Relaxed surfaces of KBaAuPt3Tl2In2 (Pm)

Miller indices refer to the conventional cell with roughly a = 4.9 Å, b = 4.8 Å, c = 11.0 Å, beta = 93.0°. A slab's termination, or an adsorbate's site, needn't be the most stable one. Unless it was free, the lattice is the bulk crystal's, which may come from another functional.

A (100) slab (3 Au, 3 Ba, 6 In, 3 K, 9 Pt and 6 Tl atoms), relaxed in PBEsol with the first 10 atoms held:
30
Lattice="4.7294 0 0 0 10.563 0 0 0 28.8011" pbc="T T F"
In 2.365 1.46 12.82
Pt 2.365 9.383 13.093
Tl 0 7.974 13.239
Ba 2.365 5.311 13.319
Au 0 2.697 13.597
Pt 2.365 2.85 15.225
K 0 0.215 15.578
Tl 2.365 8.22 15.645
Pt 0 6.697 15.796
In 0 4.034 15.981
In 2.365 1.02 7.957
Tl 0 7.77 8.144
Pt 2.365 9.015 8.378
Au 0 2.298 8.602
Ba 2.365 5.058 8.655
Pt 2.365 2.499 10.266
K 0 10.432 10.666
Pt 0 6.288 10.798
Tl 2.365 7.828 10.806
In 0 3.624 11.033
In 2.365 1.823 17.769
Tl 0 8.431 18.058
Pt 2.365 9.752 18.058
Ba 2.365 5.645 18.209
Au 0 3.03 18.553
Pt 2.365 3.311 20.096
Pt 0 6.925 20.343
K 0 0.55 20.593
Tl 2.365 8.288 20.647
In 0 4.371 21.001

A (100) slab (3 Au, 3 Ba, 6 In, 3 K, 9 Pt and 6 Tl atoms), relaxed in PBEsol with the first 10 atoms held:
30
Lattice="4.7294 0 0 0 10.563 0 0 0 28.932" pbc="T T F"
Pt 2.365 2.85 12.82
K 0 0.215 13.173
Tl 2.365 8.22 13.24
Pt 0 6.697 13.391
In 0 4.034 13.576
In 2.365 1.782 15.335
Pt 2.365 9.705 15.607
Ba 2.365 5.633 15.833
Tl 0 8.296 15.753
Au 0 3.019 16.112
Tl 2.365 7.737 8.089
In 0 3.945 8.248
K 0 0.222 8.298
Pt 0 6.511 8.671
Pt 2.365 3.043 8.968
Pt 2.365 9.212 10.573
In 2.365 1.192 10.779
Ba 2.365 5.386 10.935
Tl 0 8.043 10.917
Au 0 2.787 10.956
Pt 2.365 3.221 17.743
K 0 0.552 18.047
Tl 2.365 8.512 18.127
Pt 0 7.01 18.383
In 0 4.341 18.501
In 2.365 2.204 20.32
Pt 2.365 10.132 20.303
Ba 2.365 5.923 20.53
Tl 0 8.868 20.741
Au 0 3.461 21.082

A (001) slab (2 Au, 2 Ba, 4 In, 2 K, 6 Pt and 4 Tl atoms), relaxed in PBEsol with the first 6 atoms held:
20
Lattice="6.8319 0 0 0.284 6.826 0 0 0 26.3404" pbc="T T F"
Pt 0.48 0.461 11.986
Pt 4.038 3.874 11.986
Ba 3.826 0.393 13.208
Ba 0.552 3.806 13.208
In 0.488 0.468 14.656
In 4.046 3.881 14.656
K 4.042 3.877 7.822
Pt 3.892 0.456 9.267
Pt 0.618 3.87 9.267
Tl 5.698 2.127 10.42
Tl 2.362 5.605 10.42
Tl 2.246 2.155 10.568
Tl 5.826 5.589 10.571
Pt 5.058 1.56 15.808
Pt 1.769 4.989 15.808
Au 5.827 5.59 15.87
Au 2.292 2.199 15.978
In 6.765 3.267 16.947
In 3.545 6.624 16.947
K 0.084 0.081 18.44

A (101) slab (3 Au, 3 Ba, 6 In, 3 K, 9 Pt and 6 Tl atoms), relaxed in PBEsol with the first 12 atoms held:
30
Lattice="4.7294 0 0 0 11.9453 0 0 0 28.6583" pbc="T T F"
K 0 11.86 12.057
Ba 2.365 5.948 12.25
Tl 2.365 9.557 13.172
In 2.365 2.233 13.382
Au 0 3.681 13.581
Pt 0 8.232 13.937
Pt 2.365 11.885 14.718
Pt 2.365 4.491 15.001
In 0 5.881 15.203
Tl 0 10.662 15.431
K 0 2.235 16.408
Ba 2.365 8.268 16.601
Ba 2.365 3.937 8.27
Tl 2.365 7.375 8.788
Au 0 1.311 9.135
In 2.365 11.815 9.052
Pt 0 5.839 9.63
Pt 2.365 9.581 10.407
Pt 2.365 2.122 10.62
In 0 3.459 10.885
Tl 0 8.357 11.002
Tl 2.365 11.778 17.606
In 2.365 4.573 17.73
Au 0 6.02 17.963
Pt 0 10.475 18.194
Pt 2.365 2.226 18.974
Pt 2.365 6.876 19.257
In 0 8.254 19.637
Tl 0 0.924 19.724
K 0 4.356 20.641

A (11-2) slab (4 Au, 4 Ba, 8 In, 4 K, 12 Pt and 8 Tl atoms), relaxed in PBEsol with the first 20 atoms held:
40
Lattice="6.8319 0 0 -0.2139 12.3046 0 0 0 26.055" pbc="T T F"
Pt 3.641 4.639 10.824
In 3.832 11.158 10.937
Pt 1.809 0.407 11.321
K 0.301 3.624 11.521
Tl 5.424 6.659 11.604
Tl 2.043 6.752 11.587
Ba 0.338 9.879 11.62
Au 5.824 0.744 11.79
In 3.569 2.332 12.133
Pt 3.824 8.868 12.308
Pt 0.367 6.4 13.747
In 0.772 0.615 13.86
Pt 5.367 2.168 14.244
K 3.859 5.385 14.445
Tl 2.15 8.419 14.528
Tl 5.601 8.513 14.511
Ba 3.896 11.64 14.543
Au 2.551 2.504 14.714
In 0.295 4.093 15.057
Pt 0.551 10.629 15.231
In 0.051 9.521 8.011
K 3.599 1.912 8.34
Pt 0.166 2.966 8.306
Pt 4.765 11.039 8.467
Tl 1.873 5.016 8.643
Tl 5.389 5.075 8.631
Ba 3.607 8.179 8.807
Au 2.073 11.189 8.793
In 0.06 0.508 9.17
Pt 0.268 7.257 9.388
Pt 3.955 8.007 16.693
In 4.382 2.443 16.834
Pt 2.12 3.894 17.083
Ba 0.887 0.969 17.402
K 0.65 7.034 17.478
Tl 2.307 10.084 17.496
Tl 5.669 10.068 17.481
Pt 3.993 12.243 17.597
Au 6.357 4.095 17.765
In 4.025 5.61 17.844

A (102) slab (3 Au, 3 Ba, 6 In, 3 K, 9 Pt and 6 Tl atoms), relaxed in PBEsol with the first 12 atoms held:
30
Lattice="4.7294 0 0 0 14.9137 0 0 0 25.9968" pbc="T T F"
Pt 2.365 13.113 11.128
Tl 2.365 6 11.385
Ba 2.365 2.279 11.556
Pt 2.365 8.678 12.184
Pt 0 4.956 12.503
K 0 11.366 13.131
Tl 0 7.715 13.224
Au 0 0.499 13.49
In 2.365 13.97 13.722
In 0 3.076 14.399
Pt 2.365 1.687 14.612
Tl 2.365 9.488 14.869
Tl 2.365 2.547 7.833
Ba 2.365 14.027 8.311
Pt 2.365 5.077 8.839
Pt 0 1.346 9.031
K 0 7.86 9.367
Tl 0 4.122 9.705
Au 0 11.829 9.911
In 2.365 10.514 10.313
In 0 14.413 10.966
Ba 2.365 5.837 15.006
Pt 2.365 12.112 15.582
Pt 0 8.447 15.866
Tl 0 11.142 16.681
K 0 14.734 16.703
In 2.365 2.699 17.087
Au 0 4.055 17.083
Pt 2.365 5.342 17.882
In 0 6.725 17.864
